Relaxed crystal structures

LiBa4Pb12 (Im-3m), relaxed in r2SCAN:
{"group": "Im-3m", "cell": {"a": 10.367}, "sites": [["Li", "2a", 0, 0, 0], ["Ba", "8c", 0.25, 0.25, 0.25], ["Pb", "12d", 0.25, 0, 0.5], ["Pb", "12e", 0.2882, 0, 0]]}

Li2Ba3Pb5 (P4/mbm), relaxed in r2SCAN:
{"group": "P4/mbm", "cell": {"a": 11.801, "c": 4.651}, "sites": [["Li", "4g", 0.1125, 0.6125, 0], ["Ba", "2a", 0, 0, 0], ["Ba", "4g", 0.3215, 0.8215, 0], ["Pb", "2c", 0, 0.5, 0.5], ["Pb", "8j", 0.0734, 0.7681, 0.5]]}

Li2Ba3Pb5 (Immm), relaxed in r2SCAN:
{"group": "Immm", "cell": {"a": 5.12, "b": 5.162, "c": 25.936}, "sites": [["Li", "4i", 0, 0, 0.4045], ["Ba", "2b", 0, 0.5, 0.5], ["Ba", "4j", 0.5, 0, 0.3067], ["Pb", "2d", 0.5, 0, 0.5], ["Pb", "4i", 0, 0, 0.0919], ["Pb", "4j", 0.5, 0, 0.1632]]}

K2BaMg2Pb5 (Immm), relaxed in r2SCAN:
{"group": "Immm", "cell": {"a": 5.089, "b": 5.112, "c": 26.779}, "sites": [["Mg", "4i", 0, 0, 0.404], ["Ba", "2b", 0, 0.5, 0.5], ["K", "4j", 0.5, 0, 0.2997], ["Pb", "2d", 0.5, 0, 0.5], ["Pb", "4i", 0, 0, 0.09], ["Pb", "4j", 0.5, 0, 0.1589]]}

AcMgPb (I4/mmm), relaxed in r2SCAN:
{"group": "I4/mmm", "cell": {"a": 4.746, "c": 17.161}, "sites": [["Ac", "4e", 0, 0, 0.1649], ["Mg", "4c", 0, 0.5, 0], ["Pb", "4e", 0, 0, 0.3743]]}

PrMgPb (I4/mmm), relaxed in r2SCAN:
{"group": "I4/mmm", "cell": {"a": 4.572, "c": 16.432}, "sites": [["Pr", "4e", 0, 0, 0.1635], ["Mg", "4c", 0, 0.5, 0], ["Pb", "4e", 0, 0, 0.3661]]}

AcMgPb (I4/mmm), relaxed in PBEsol:
{"group": "I4/mmm", "cell": {"a": 4.706, "c": 16.931}, "sites": [["Ac", "4e", 0, 0, 0.1649], ["Mg", "4c", 0, 0.5, 0], ["Pb", "4e", 0, 0, 0.3727]]}

RbRhPb4 (I4/mcm), relaxed in r2SCAN:
{"group": "I4/mcm", "cell": {"a": 6.892, "c": 16.659}, "sites": [["Rb", "4c", 0, 0, 0], ["Rh", "4a", 0, 0, 0.25], ["Pb", "16l", 0.1651, 0.6651, 0.1714]]}

NaDyPb6 (P4/mmm), relaxed in r2SCAN:
{"group": "P4/mmm", "cell": {"a": 4.826, "c": 9.911}, "sites": [["Na", "1a", 0, 0, 0], ["Dy", "1b", 0, 0, 0.5], ["Pb", "1c", 0.5, 0.5, 0], ["Pb", "1d", 0.5, 0.5, 0.5], ["Pb", "4i", 0, 0.5, 0.2489]]}

Ba3Tl4Pb7 (C2/m), relaxed in r2SCAN:
{"group": "C2/m", "cell": {"a": 19.53, "b": 5.231, "c": 11.986, "beta": 127.92}, "sites": [["Ba", "2a", 0, 0, 0], ["Ba", "4i", 0.3037, 0, 0.3109], ["Tl", "4i", 0.1561, 0, 0.4439], ["Tl", "4i", 0.3387, 0, 0.9653], ["Pb", "2c", 0, 0, 0.5], ["Pb", "4i", 0.144, 0, 0.8672], ["Pb", "4i", 0.3615, 0, 0.725], ["Pb", "4i", 0.49, 0, 0.3041]]}

BaTlPb2 (P4/mmm), relaxed in r2SCAN:
{"group": "P4/mmm", "cell": {"a": 5.055, "c": 5.216}, "sites": [["Ba", "1a", 0, 0, 0], ["Tl", "1c", 0.5, 0.5, 0], ["Pb", "2e", 0, 0.5, 0.5]]}
